Relaxed surfaces of MgP2Si5 (P-4m2)

Miller indices refer to the conventional cell with roughly a = 3.9 Å, c = 11.1 Å. A slab's termination, or an adsorbate's site, needn't be the most stable one. Unless it was free, the lattice is the bulk crystal's, which may come from another functional.

A (110) slab (4 Mg, 8 P and 20 Si atoms), relaxed in r2SCAN+rVV10:
32
Lattice="5.3954 0 0 0 11.2611 0 0 0 25.1108" pbc="T T F"
P 1.369 2.533 7.175
Si 2.897 4.082 7.917
Si 0.617 7.925 8.356
Mg 2.319 0.515 8.45
Si 5.125 3.159 8.652
Si 2.327 6.187 8.662
P 1.694 9.589 9.597
Si 4.274 7.017 9.815
P 4.118 1.518 9.868
Si 1.337 4.299 9.987
Mg 0.228 11.094 11.082
Si 2.798 2.825 11.225
Si 2.947 8.469 11.153
Si 0.043 5.676 11.34
P 1.49 1.511 12.524
Si 1.485 7.114 12.493
Si 4.183 4.147 12.617
P 4.188 9.75 12.587
Si 2.741 5.585 13.77
Si 0.1 8.436 13.886
Mg 2.926 0.168 14.029
Si 0.249 2.792 13.958
Si 4.035 6.962 15.124
P 1.421 9.743 15.243
Si 1.577 4.244 15.296
P 4.392 1.672 15.514
Si 5.025 5.074 16.449
Si 2.427 8.102 16.459
Mg 5.017 10.747 16.661
Si 3.315 3.336 16.754
Si 0.199 7.179 17.194
P 4.067 8.728 17.936

A (112) slab (5 Mg, 10 P and 25 Si atoms), relaxed in r2SCAN+rVV10:
40
Lattice="5.3954 0 0 0 12.4869 0 0 0 26.4053" pbc="T T F"
P 3.706 0.076 7.671
Si 2.329 6.26 7.812
Si 4.545 2.138 7.889
Si 2.971 3.895 8.38
Mg 4.842 10.334 8.388
P 4.114 7.762 8.695
Si 1.253 2.352 8.985
Si 2.452 0.388 9.518
Si 0.392 6.338 9.497
P 1.249 10.969 10.062
Si 4.23 4.65 10.232
Mg 2.761 8.897 10.625
Si 0.023 2.797 10.927
Si 3.996 0.945 11.313
P 1.426 6.96 11.433
Si 0.001 11.602 11.91
Si 2.782 5.243 12.021
P 4.05 9.876 12.548
Si 1.425 3.409 12.697
Si 2.778 1.581 13.203
Mg 5.329 7.824 13.203
Si 1.425 12.24 13.709
P 4.05 5.773 13.857
Si 2.782 10.406 14.384
Si 0.001 4.047 14.496
P 1.426 8.688 14.973
Si 3.996 2.216 15.092
Si 0.023 0.365 15.478
Mg 2.761 6.752 15.78
Si 4.23 10.999 16.173
P 1.249 4.68 16.343
Si 2.452 2.774 16.888
Si 0.392 9.311 16.908
Si 1.253 0.81 17.42
P 4.114 7.887 17.71
Mg 4.842 5.314 18.017
Si 2.971 11.754 18.026
Si 4.545 1.023 18.517
Si 2.329 9.388 18.593
P 3.706 3.085 18.734

A (113) slab (10 Mg, 20 P and 50 Si atoms), relaxed in r2SCAN+rVV10:
80
Lattice="5.3954 0 0 0 27.7351 0 0 0 25.2732" pbc="T T F"
Si 4.889 5.427 7.678
P 3.608 26.98 7.739
Si 1.917 17.306 7.836
Si 4.312 3.202 7.898
Si 4.995 0.99 8.027
P 1.175 13.226 8.002
P 2.009 8.584 8.143
P 4.177 22.384 8.168
Mg 4.931 24.837 8.327
Mg 2.591 11.034 8.359
Si 2.364 15.104 8.425
Si 3.109 6.781 8.874
Si 1.383 5.134 9.093
Si 4.94 20.627 9.106
Si 3.783 18.499 9.151
Si 2.54 3.106 9.389
Si 0.161 16.98 9.487
Si 1.26 1.157 9.632
Si 4.205 15.065 9.826
Si 2.615 27.004 9.803
Si 0.079 13.137 10
P 1.317 25.12 10.03
Mg 0.361 9.058 10.053
Mg 2.617 22.9 10.118
P 4.235 11.244 10.221
P 1.291 20.779 10.546
P 4.331 7.105 10.756
Si 0.166 5.236 11.104
Si 4.067 3.392 11.234
Si 2.681 19.015 11.175
Si 1.289 17.2 11.508
Si 5.372 1.469 11.559
Si 2.731 15.361 11.686
Si 4.038 27.261 11.664
Si 1.458 13.389 11.875
Si 5.345 25.322 11.891
Si 2.841 11.473 12.061
P 3.973 23.487 12.227
P 1.457 9.685 12.301
Mg 2.77 7.57 12.637
Mg 5.38 21.438 12.637
P 1.457 5.455 12.972
P 3.973 19.389 13.046
Si 2.841 3.667 13.212
Si 1.458 1.751 13.399
Si 5.345 17.553 13.382
Si 4.038 15.615 13.609
Si 2.731 27.514 13.587
Si 5.372 13.671 13.715
Si 1.289 25.675 13.765
Si 4.067 11.749 14.039
Si 2.681 23.86 14.098
Si 0.166 9.904 14.169
P 4.331 8.035 14.517
P 1.291 22.097 14.727
P 4.235 3.896 15.052
Mg 0.361 6.082 15.221
P 1.317 17.755 15.244
Mg 2.617 19.975 15.155
Si 0.079 2.003 15.273
Si 4.205 0.075 15.448
Si 2.615 15.871 15.47
Si 1.26 13.984 15.641
Si 0.161 25.895 15.786
Si 2.54 12.034 15.884
Si 3.783 24.376 16.123
Si 1.383 10.006 16.18
Si 4.94 22.248 16.167
Si 3.109 8.36 16.399
Si 2.364 0.036 16.848
Mg 2.591 4.106 16.914
Mg 4.931 18.038 16.946
P 2.009 6.556 17.131
P 4.177 20.492 17.105
Si 4.995 14.15 17.246
P 1.175 1.915 17.271
Si 4.312 11.938 17.375
Si 1.917 25.569 17.437
P 3.608 15.896 17.535
Si 4.889 9.713 17.596
